Relaxed structures from a DFT study of the reaction GeH4(g) → GeH3* + H* (dissociative adsorption; GeH3 goes to the Ga rest atom and H to the Ga adatom) at an adatom and the nearest rest atom (bare Ga and bare Ga) on clean GaN(0001)-2×2 with Ga adatoms

They can include metastable forms and reference structures, such as a clean host or a free molecule. Learned potentials proposed many of the starting structures, and made any amorphous part.

A slab (B3F9Ga51GeH13N48), relaxed in r2SCAN+rVV10 with the first 45 atoms held:
125
Lattice="11.0051 0 0 -5.5026 9.5307 0 0 0 30" pbc="T T F"
F 3.091 1.156 6
F 8.459 2.099 6
F -0.544 3.099 6
F -2.412 4.332 6
F 2.956 5.276 6
F 4.958 6.276 6
F 3.091 7.509 6
F -2.546 8.453 6
F -0.544 9.453 6
B 3.668 0 6.457
B -1.834 3.177 6.457
B 3.668 6.354 6.457
H 9.171 0 6.987
H 0.917 1.588 6.987
H 6.42 1.588 6.987
H 3.668 3.177 6.987
H 0.917 4.765 6.987
H 6.42 4.765 6.987
H -1.834 6.354 6.987
H -4.585 7.942 6.987
H 0.917 7.942 6.987
N 3.668 0 7.997
N 9.171 0 7.997
N 0.917 1.588 7.997
N 6.42 1.588 7.997
N -1.834 3.177 7.997
N 3.668 3.177 7.997
N 0.917 4.765 7.997
N 6.42 4.765 7.997
N -1.834 6.354 7.997
N 3.668 6.354 7.997
N -4.585 7.942 7.997
N 0.917 7.942 7.997
Ga 1.834 0 8.635
Ga 7.337 0 8.635
Ga -0.917 1.588 8.635
Ga 4.586 1.588 8.635
Ga 1.834 3.177 8.635
Ga 7.337 3.177 8.635
Ga -0.917 4.765 8.635
Ga 4.585 4.765 8.635
Ga -3.668 6.354 8.635
Ga 1.834 6.354 8.635
Ga -0.917 7.942 8.635
Ga 4.585 7.942 8.635
N 1.825 0.005 10.577
N -0.908 1.583 10.577
N 4.588 1.595 10.577
N 1.832 3.173 10.569
N 7.328 3.182 10.579
N -0.914 4.771 10.577
N 4.594 4.759 10.579
N 1.825 6.358 10.579
N 7.334 6.35 10.571
N -0.908 7.938 10.579
N 4.589 7.949 10.577
N 1.832 9.526 10.571
Ga 9.173 0.004 11.224
Ga 0.917 1.587 11.25
Ga 6.421 1.59 11.222
Ga 3.667 3.179 11.224
Ga 9.171 3.174 11.208
Ga 0.919 4.765 11.224
Ga 6.419 4.764 11.249
Ga -1.834 6.356 11.222
Ga 3.668 6.352 11.205
Ga -4.583 7.946 11.224
Ga 0.917 7.941 11.249
Ga -1.837 9.529 11.208
N 9.171 3.169 13.149
N 3.666 6.349 13.146
N -1.841 9.527 13.149
N 9.17 0.008 13.158
N 0.918 1.589 13.208
N 6.426 1.587 13.155
N 3.66 3.181 13.158
N 0.924 4.76 13.158
N 6.42 4.766 13.214
N -1.838 6.359 13.155
N -4.578 7.945 13.158
N 0.918 7.943 13.215
Ga 7.354 0.027 13.823
Ga 4.584 1.587 13.796
Ga 10.068 1.59 13.833
Ga 1.843 3.193 13.839
Ga 7.356 3.15 13.817
Ga -0.917 4.763 13.796
Ga 4.553 4.765 13.817
Ga 1.85 6.325 13.817
Ga -3.654 6.382 13.823
Ga -0.95 7.946 13.818
Ga 4.585 7.941 13.796
Ga -3.657 9.514 13.833
N 4.586 1.588 15.669
N -0.918 4.765 15.669
N 4.585 7.941 15.669
N 7.351 0.024 15.794
N 10.064 1.588 15.796
N 1.846 3.197 15.8
N 7.352 3.152 15.79
N 4.556 4.764 15.79
N 1.848 6.328 15.79
N -3.655 6.378 15.794
N -0.946 7.943 15.79
N -3.656 9.51 15.796
Ga 6.419 4.764 16.105
Ga 0.917 7.941 16.105
Ga 0.917 1.587 16.216
Ga 3.679 0.022 16.541
Ga 6.398 1.588 16.539
Ga -1.82 3.197 16.539
Ga 3.679 3.155 16.539
Ga 0.893 4.764 16.54
Ga -1.823 6.335 16.539
Ga 3.679 6.372 16.54
Ga 6.395 7.944 16.54
Ga 3.683 9.51 16.54
H 0.916 1.582 18.069
Ga 4.601 1.589 18.19
Ga -0.925 4.779 18.19
Ga 4.578 7.929 18.189
Ge 0.917 1.591 19.63
H 1.648 0.326 20.04
H -0.545 1.592 20.034
H 1.648 2.859 20.027

A slab (B3F9Ga51GeH13N48), relaxed in r2SCAN+rVV10 with the first 45 atoms held:
125
Lattice="11.0051 0 0 -5.5026 9.5307 0 0 0 30" pbc="T T F"
F 3.091 1.156 6
F 8.459 2.099 6
F -0.544 3.099 6
F -2.412 4.332 6
F 2.956 5.276 6
F 4.958 6.276 6
F 3.091 7.509 6
F -2.546 8.453 6
F -0.544 9.453 6
B 3.668 0 6.457
B -1.834 3.177 6.457
B 3.668 6.354 6.457
H 9.171 0 6.987
H 0.917 1.588 6.987
H 6.42 1.588 6.987
H 3.668 3.177 6.987
H 0.917 4.765 6.987
H 6.42 4.765 6.987
H -1.834 6.354 6.987
H -4.585 7.942 6.987
H 0.917 7.942 6.987
N 3.668 0 7.997
N 9.171 0 7.997
N 0.917 1.588 7.997
N 6.42 1.588 7.997
N -1.834 3.177 7.997
N 3.668 3.177 7.997
N 0.917 4.765 7.997
N 6.42 4.765 7.997
N -1.834 6.354 7.997
N 3.668 6.354 7.997
N -4.585 7.942 7.997
N 0.917 7.942 7.997
Ga 1.834 0 8.635
Ga 7.337 0 8.635
Ga -0.917 1.588 8.635
Ga 4.586 1.588 8.635
Ga 1.834 3.177 8.635
Ga 7.337 3.177 8.635
Ga -0.917 4.765 8.635
Ga 4.585 4.765 8.635
Ga -3.668 6.354 8.635
Ga 1.834 6.354 8.635
Ga -0.917 7.942 8.635
Ga 4.585 7.942 8.635
N 1.825 0.005 10.577
N -0.908 1.583 10.577
N 4.588 1.595 10.577
N 1.832 3.173 10.569
N 7.328 3.182 10.579
N -0.914 4.771 10.577
N 4.594 4.759 10.579
N 1.825 6.358 10.579
N 7.334 6.35 10.571
N -0.908 7.938 10.579
N 4.589 7.949 10.577
N 1.832 9.526 10.571
Ga 9.173 0.004 11.224
Ga 0.917 1.587 11.25
Ga 6.421 1.59 11.222
Ga 3.667 3.179 11.224
Ga 9.171 3.174 11.208
Ga 0.919 4.765 11.224
Ga 6.419 4.764 11.249
Ga -1.834 6.356 11.222
Ga 3.668 6.352 11.205
Ga -4.583 7.946 11.224
Ga 0.917 7.941 11.249
Ga -1.837 9.529 11.208
N 9.171 3.169 13.149
N 3.666 6.349 13.146
N -1.841 9.527 13.149
N 9.17 0.008 13.158
N 0.918 1.589 13.208
N 6.426 1.587 13.155
N 3.66 3.181 13.158
N 0.924 4.76 13.158
N 6.42 4.766 13.214
N -1.838 6.359 13.155
N -4.578 7.945 13.158
N 0.918 7.943 13.215
Ga 7.354 0.027 13.823
Ga 4.584 1.587 13.796
Ga 10.068 1.59 13.833
Ga 1.843 3.193 13.839
Ga 7.356 3.15 13.817
Ga -0.917 4.763 13.796
Ga 4.553 4.765 13.817
Ga 1.85 6.325 13.817
Ga -3.654 6.382 13.823
Ga -0.95 7.946 13.818
Ga 4.585 7.941 13.796
Ga -3.657 9.514 13.833
N 4.586 1.588 15.669
N -0.918 4.765 15.669
N 4.585 7.941 15.669
N 7.352 0.023 15.794
N 10.064 1.588 15.796
N 1.846 3.197 15.8
N 7.352 3.152 15.79
N 4.556 4.765 15.79
N 1.848 6.328 15.79
N -3.655 6.378 15.794
N -0.946 7.943 15.79
N -3.656 9.509 15.796
Ga 6.419 4.764 16.105
Ga 0.917 7.941 16.105
Ga 0.917 1.587 16.216
Ga 3.679 0.022 16.541
Ga 6.398 1.588 16.539
Ga -1.82 3.197 16.539
Ga 3.679 3.155 16.539
Ga 0.893 4.764 16.54
Ga -1.823 6.335 16.539
Ga 3.679 6.372 16.54
Ga 6.395 7.944 16.54
Ga 3.683 9.51 16.54
H 0.916 1.581 18.069
Ga 4.601 1.589 18.189
Ga -0.925 4.779 18.19
Ga 4.578 7.929 18.189
Ge 0.917 1.591 19.63
H 1.636 0.32 20.04
H -0.546 1.607 20.034
H 1.66 2.852 20.027

A slab (B3F9Ga51GeH13N48), relaxed in r2SCAN+rVV10 with the first 45 atoms held:
125
Lattice="11.0051 0 0 -5.5026 9.5307 0 0 0 30" pbc="T T F"
F 3.091 1.156 6
F 8.459 2.099 6
F -0.544 3.099 6
F -2.412 4.332 6
F 2.956 5.276 6
F 4.958 6.276 6
F 3.091 7.509 6
F -2.546 8.453 6
F -0.544 9.453 6
B 3.668 0 6.457
B -1.834 3.177 6.457
B 3.668 6.354 6.457
H 9.171 0 6.987
H 0.917 1.588 6.987
H 6.42 1.588 6.987
H 3.668 3.177 6.987
H 0.917 4.765 6.987
H 6.42 4.765 6.987
H -1.834 6.354 6.987
H -4.585 7.942 6.987
H 0.917 7.942 6.987
N 3.668 0 7.997
N 9.171 0 7.997
N 0.917 1.588 7.997
N 6.42 1.588 7.997
N -1.834 3.177 7.997
N 3.668 3.177 7.997
N 0.917 4.765 7.997
N 6.42 4.765 7.997
N -1.834 6.354 7.997
N 3.668 6.354 7.997
N -4.585 7.942 7.997
N 0.917 7.942 7.997
Ga 1.834 0 8.635
Ga 7.337 0 8.635
Ga -0.917 1.588 8.635
Ga 4.586 1.588 8.635
Ga 1.834 3.177 8.635
Ga 7.337 3.177 8.635
Ga -0.917 4.765 8.635
Ga 4.585 4.765 8.635
Ga -3.668 6.354 8.635
Ga 1.834 6.354 8.635
Ga -0.917 7.942 8.635
Ga 4.585 7.942 8.635
N 1.823 0.005 10.577
N -0.909 1.584 10.58
N 4.589 1.595 10.575
N 1.83 3.173 10.569
N 7.329 3.183 10.577
N -0.914 4.772 10.577
N 4.596 4.762 10.578
N 7.335 6.35 10.571
N 1.825 6.358 10.579
N -0.907 7.936 10.577
N 4.589 7.948 10.578
N 1.832 9.525 10.569
Ga 9.171 0.002 11.225
Ga 6.424 1.59 11.218
Ga 3.667 3.182 11.219
Ga 9.17 3.176 11.209
Ga 0.918 4.766 11.225
Ga -1.833 6.357 11.225
Ga 3.668 6.352 11.209
Ga -4.584 7.944 11.225
Ga -1.836 9.527 11.202
Ga 0.916 1.587 11.252
Ga 6.419 4.764 11.252
Ga 0.917 7.941 11.252
N 6.431 1.587 13.147
N 3.661 3.186 13.148
N 9.167 3.173 13.15
N -1.839 9.523 13.139
N 9.166 0.004 13.159
N 0.918 1.589 13.218
N 0.922 4.764 13.158
N 6.42 4.766 13.219
N 3.666 6.349 13.15
N -1.838 6.36 13.159
N -4.579 7.942 13.159
N 0.917 7.944 13.218
Ga 7.35 0.028 13.83
Ga 4.585 1.588 13.778
Ga 10.056 1.59 13.823
Ga 7.352 3.148 13.826
Ga 1.851 3.203 13.829
Ga -0.918 4.765 13.801
Ga 4.553 4.764 13.825
Ga 1.851 6.328 13.823
Ga -3.653 6.38 13.829
Ga -0.95 7.947 13.826
Ga 4.585 7.941 13.801
Ga -3.648 9.505 13.826
N 4.586 1.588 15.635
N -0.918 4.765 15.673
N 4.585 7.941 15.674
N 7.347 0.027 15.802
N 10.058 1.588 15.796
N 7.347 3.146 15.8
N 1.852 3.2 15.801
N 4.553 4.759 15.8
N 1.849 6.328 15.797
N -3.655 6.377 15.801
N -0.949 7.948 15.799
N -3.647 9.506 15.799
Ga 0.917 1.587 16.11
Ga 6.418 4.762 16.111
Ga 0.914 7.941 16.111
Ga 6.366 1.585 16.548
Ga 3.692 3.128 16.544
Ga -1.825 3.199 16.548
Ga 0.893 4.763 16.547
Ga -1.82 6.336 16.548
Ga 3.682 6.372 16.548
Ga 6.397 7.945 16.547
Ga 3.678 9.509 16.546
Ga 3.696 0.047 16.557
Ga 4.587 1.593 18.235
Ga -0.917 4.764 18.197
Ga 4.585 7.942 18.198
H 4.539 1.688 20.204
H 2.881 0.072 21.12
H -0.168 9.043 21.115
Ge 4.291 0.596 21.297
H 4.459 1.316 22.626
